Relaxed surfaces of CaMg2P2 (P-3m1)

Miller indices refer to the conventional cell with roughly a = 4.3 Å, c = 7.0 Å. A slab's termination, or an adsorbate's site, needn't be the most stable one. Unless it was free, the lattice is the bulk crystal's, which may come from another functional.

A (10-11) slab (5 Ca, 10 Mg and 10 P atoms), relaxed in r2SCAN:
25
Lattice="4.2308 0 0 2.1154 7.8545 0 0 0 29.9384" pbc="T T F"
Mg 2.115 1.679 7.753
P 4.231 0.41 8.187
Ca 4.231 6.092 8.554
P 2.115 4.024 8.711
Mg 4.231 2.817 9.499
Mg 2.115 7.849 10.735
P 4.231 6.578 11.458
Ca 2.115 4.432 11.721
P 4.231 2.31 12.01
Mg 2.115 1.057 12.716
Mg 4.231 6.112 13.988
P 2.115 4.862 14.703
Ca 4.231 2.727 14.969
P 2.115 0.592 15.235
Mg 2.115 7.196 15.95
Mg 2.115 4.397 17.223
P 4.231 3.144 17.928
Ca 2.115 1.022 18.217
P 2.115 6.73 18.481
Mg 4.231 5.46 19.203
Mg 4.231 2.636 20.439
P 2.115 1.43 21.227
Ca 2.115 7.216 21.384
P 4.231 5.044 21.751
Mg 2.115 3.774 22.185

A (10-12) slab (12 Ca, 24 Mg and 24 P atoms), relaxed in r2SCAN:
60
Lattice="8.4617 0 0 0 10.0979 0 0 0 30.1454" pbc="T T F"
Ca 0 0.472 7.703
P 2.034 2.267 7.909
P 6.428 2.267 7.909
Mg 4.231 3.385 7.928
Mg 0 3.72 7.899
P 4.231 5.357 9.57
P 0 5.497 9.648
Mg 2.087 4.009 9.936
Mg 6.374 4.009 9.936
Mg 2.222 0.903 10.107
Mg 6.24 0.903 10.107
Ca 2.182 7.386 10.136
Ca 6.28 7.386 10.136
P 0 9.549 10.329
P 4.231 9.497 10.502
P 2.121 2.665 12.119
P 6.341 2.665 12.119
Mg 0 1.272 12.316
Mg 4.231 1.227 12.41
Ca 4.231 4.752 12.538
Ca 0 4.772 12.575
Mg 0 8.306 12.665
Mg 4.231 8.3 12.753
P 2.106 6.882 13.003
P 6.355 6.882 13.003
P 0 0.024 14.576
P 4.231 0.016 14.667
Mg 2.103 8.707 14.909
Mg 6.358 8.707 14.909
Ca 2.108 2.121 15.073
Ca 6.354 2.121 15.073
Mg 2.103 5.633 15.237
Mg 6.358 5.633 15.237
P 4.231 4.226 15.478
P 0 4.218 15.57
P 2.106 7.458 17.143
P 6.355 7.458 17.143
Mg 4.231 6.04 17.392
Mg 0 6.034 17.48
Ca 0 9.568 17.57
Ca 4.231 9.588 17.607
Mg 4.231 3.015 17.735
Mg 0 2.97 17.829
P 2.121 1.578 18.027
P 6.341 1.578 18.027
P 4.231 4.843 19.643
P 0 4.791 19.816
Mg 2.222 3.34 20.039
Mg 6.24 3.34 20.039
Ca 2.182 6.954 20.01
Ca 6.28 6.954 20.01
Mg 2.087 0.234 20.209
Mg 6.374 0.234 20.209
P 0 8.843 20.498
P 4.231 8.983 20.575
Mg 0 0.522 22.246
Mg 4.231 0.857 22.217
P 2.034 1.975 22.236
P 6.428 1.975 22.236
Ca 0 3.77 22.443

A (20-21) slab (12 Ca, 24 Mg and 24 P atoms), relaxed in r2SCAN:
60
Lattice="8.4617 0 0 2.1154 14.37 0 0 0 25.6487" pbc="T T F"
Ca 2.123 13.905 7.746
Mg 4.205 9.787 7.845
Mg 8.487 9.792 7.816
P 4.161 12.238 8.288
P 8.532 12.247 8.256
P 6.351 8.676 8.486
P 2.109 8.607 8.56
Mg 6.355 11.422 9.159
Ca 4.238 6.673 9.346
Ca 8.451 6.694 9.362
Mg 2.104 11.193 9.355
Mg 2.174 2.265 9.565
Mg 6.284 2.255 9.589
P 2.119 4.729 9.978
P 6.34 4.721 9.989
P 8.467 1.121 10.141
P 4.22 1.124 10.318
Mg 8.467 3.753 10.986
Mg 6.35 8.898 11.046
Ca 4.264 13.375 11.025
Ca 8.429 13.38 11.014
Mg 4.222 3.734 11.062
Mg 2.11 8.824 11.145
P 6.354 11.412 11.808
P 2.104 11.386 11.899
P 4.251 7.776 12.043
P 8.44 7.809 12.106
Mg 8.479 1.222 12.815
Ca 2.116 5.774 12.829
Ca 6.346 5.794 12.82
Mg 4.246 10.325 12.79
Mg 8.444 10.345 12.833
Mg 4.216 1.242 12.859
P 8.484 3.758 13.543
P 4.211 3.791 13.606
P 6.358 0.181 13.75
P 2.107 0.155 13.841
Mg 6.351 2.744 14.504
Mg 2.112 2.669 14.603
Mg 4.239 7.833 14.587
Ca 2.148 12.558 14.634
Ca 6.313 12.563 14.624
Mg 8.456 7.815 14.662
P 4.242 10.443 15.331
P 8.456 10.446 15.507
P 2.122 6.846 15.66
P 6.343 6.838 15.671
Mg 2.177 9.312 16.059
Mg 6.288 9.302 16.084
Mg 6.358 0.375 16.294
Ca 4.224 4.895 16.303
Ca 8.472 4.874 16.287
Mg 2.107 0.145 16.49
P 6.353 2.96 17.089
P 2.11 2.891 17.162
P 2.045 13.69 17.392
P 6.416 13.7 17.361
Mg 4.257 1.781 17.804
Mg 8.436 1.775 17.833
Ca 8.454 12.033 17.902
